Relaxed structures: Y2FeC2

Films of Y2FeC2 with (001) faces were cut to different thicknesses. Each has the bulk's composition, and bare surfaces. Indices refer to the conventional cell of the ordered crystal (C2/m). The in-plane lattice was held at the bulk's, and all atoms relaxed.

The (001) surface of Y2FeC2 (C2/m), 5.6 Å film, spin-polarized, relaxed in PBEsol:
10
Lattice="5.9264 0.0001 0 -2.0899 4.517 0 0 0 17.4039" pbc="T T F"
Y 0.203 2.836 6.255
C 1.555 0.72 6.478
Fe 2.718 1.258 7.678
C 4.556 2.108 7.995
Y 3.72 4.463 7.977
C 2.073 0.959 9.409
Y 0.819 3.121 9.426
Fe 3.911 1.809 9.726
C -0.853 2.347 10.925
Y 0.499 0.231 11.149

The (001) surface of Y2FeC2 (C2/m), 11.3 Å film, spin-polarized, relaxed in PBEsol:
20
Lattice="5.9264 0.0001 0 -2.0899 4.517 0 0 0 23.0329" pbc="T T F"
Y 0.284 2.874 6.501
C 1.434 0.664 6.654
C 4.301 1.99 7.545
Y 3.41 4.32 7.666
Fe 2.635 1.219 7.821
Fe 4.241 1.962 9.438
C 2.602 1.204 9.694
Y 1.178 3.287 9.858
C -0.731 2.404 10.934
Y 0.323 0.149 10.982
Y 3.172 1.468 12.051
C 2.136 3.73 12.099
Y 0.227 2.847 13.175
C 0.893 0.413 13.339
Fe 3.09 4.172 13.595
Fe 0.86 0.398 15.212
Y 3.921 1.814 15.366
C 3.031 4.144 15.488
C 2.061 0.954 16.379
Y 1.121 3.261 16.532

The (001) surface of Y2FeC2 (C2/m), 16.9 Å film, spin-polarized, relaxed in PBEsol:
30
Lattice="5.9264 0.0001 0 -2.0899 4.517 0 0 0 28.662" pbc="T T F"
Y 0.228 2.847 6.555
C 1.376 0.637 6.688
C 4.231 1.957 7.543
Y 3.323 4.28 7.622
Fe 2.574 1.191 7.856
Fe 4.215 1.95 9.437
C 2.59 1.199 9.736
Y 1.201 3.297 9.892
Y 0.331 0.153 10.909
C -0.733 2.403 10.903
Y 3.179 1.471 12.109
C 2.178 3.749 12.111
Y 0.242 2.854 13.142
C 0.974 0.451 13.211
Fe 3.175 4.211 13.588
Fe 1.023 0.473 15.074
Y 3.956 1.83 15.52
C 3.224 4.234 15.451
C 2.02 0.935 16.551
Y 1.019 3.214 16.553
Y 0.03 0.014 17.753
C -0.996 2.281 17.759
Y 2.997 1.387 18.77
C 1.607 3.486 18.926
Fe -0.017 2.734 19.225
Fe 1.624 3.493 20.806
Y 0.874 0.405 21.04
C -0.033 2.727 21.119
C 2.821 4.047 21.974
Y 3.97 1.837 22.107

The (001) surface of Y2FeC2 (C2/m), 16.9 Å film, spin-polarized, relaxed in r2SCAN:
30
Lattice="6.0153 -0.0083 0 -2.1277 4.5985 0 0 0 28.662" pbc="T T F"
Y 0.059 2.819 6.521
C 1.255 0.581 6.611
C 4.127 1.91 7.429
Y 3.209 4.276 7.473
Fe 2.46 1.138 7.782
Fe 4.171 1.93 9.354
C 2.537 1.174 9.696
Y 1.164 3.33 9.867
Y 0.276 0.128 10.829
C -0.822 2.411 10.795
Y 3.174 1.469 12.094
C 2.17 3.795 12.103
C 0.982 0.455 13.139
Y 0.197 2.883 13.082
Fe 3.202 4.273 13.591
Fe 1.052 0.487 15.071
C 3.272 4.305 15.523
Y 4.057 1.877 15.58
C 2.084 0.964 16.559
Y 1.08 3.291 16.568
Y 0.091 0.042 17.833
C -0.94 2.357 17.867
Y 3.09 1.43 18.795
C 1.717 3.586 18.966
Fe 0.083 2.83 19.308
Fe 1.794 3.621 20.88
Y 1.045 0.483 21.189
C 0.127 2.85 21.233
Y 4.195 1.941 22.141
C 2.999 4.179 22.05

The (001) surface of Y2FeC2 (C2/m), 22.5 Å film, spin-polarized, relaxed in PBEsol:
40
Lattice="5.9264 0.0001 0 -2.0899 4.517 0 0 0 34.291" pbc="T T F"
Y 0.224 2.846 6.559
C 1.373 0.635 6.69
C 4.226 1.955 7.543
Y 3.318 4.277 7.619
Fe 2.569 1.189 7.859
Fe 4.213 1.949 9.436
C 2.589 1.198 9.738
Y 1.201 3.298 9.891
Y 0.333 0.154 10.905
C -0.732 2.403 10.9
Y 3.181 1.472 12.111
C 2.179 3.75 12.113
Y 0.24 2.853 13.132
C 0.975 0.451 13.208
Fe 3.178 4.212 13.588
Fe 1.028 0.476 15.071
Y 3.977 1.84 15.536
C 3.234 4.238 15.452
C 2.03 0.939 16.536
Y 1.025 3.216 16.516
Y 0.039 0.018 17.775
C -0.966 2.295 17.755
Y 3.013 1.394 18.755
C 1.666 3.513 18.839
Fe 0.036 2.758 19.22
Fe 1.723 3.539 20.703
C 0.089 2.783 21.083
Y 0.824 0.381 21.159
Y 3.81 1.763 22.18
C 2.721 4.001 22.178
C 1.796 0.831 23.391
Y 0.731 3.08 23.386
Y 3.699 4.454 24.4
C 4.401 2.036 24.553
Fe 2.778 1.285 24.855
Fe 4.421 2.046 26.432
C 2.764 1.279 26.748
Y 1.582 3.474 26.672
C -0.309 2.599 27.601
Y 0.84 0.389 27.732

The (001) surface of Y2FeC2 (C2/m), 22.5 Å film, spin-polarized, relaxed in r2SCAN (doubtful):
40
Lattice="6.0153 -0.0083 0 -2.1277 4.5985 0 0 0 34.291" pbc="T T F"
Y 0.018 2.8 6.461
C 1.215 0.562 6.553
C 4.087 1.891 7.369
Y 3.169 4.258 7.416
Fe 2.42 1.12 7.723
Fe 4.129 1.911 9.295
C 2.496 1.155 9.636
Y 1.123 3.311 9.809
C -0.863 2.392 10.737
Y 0.235 0.109 10.771
Y 3.135 1.45 12.036
C 2.126 3.775 12.041
Y 0.156 2.864 13.021
C 0.943 0.436 13.08
Fe 3.16 4.254 13.531
Fe 1.01 0.467 15.011
Y 4.025 1.862 15.547
C 3.237 4.289 15.46
C 2.042 0.945 16.492
Y 1.027 3.267 16.507
Y 0.048 0.022 17.784
C -0.967 2.344 17.799
Y 3.065 1.418 18.744
C 1.726 3.59 18.831
Fe 0.066 2.822 19.28
Fe 1.802 3.625 20.76
C 0.132 2.853 21.211
Y 0.919 0.425 21.27
C 2.837 4.104 22.25
Y 3.956 1.83 22.255
Y 0.841 3.18 23.52
C 1.939 0.897 23.554
Y 3.84 4.568 24.482
C 4.595 2.126 24.655
Fe 2.961 1.37 24.996
Fe 4.671 2.161 26.568
C 3.004 1.39 26.922
Y 1.794 3.621 26.875
C -0.139 2.727 27.738
Y 1.058 0.489 27.83
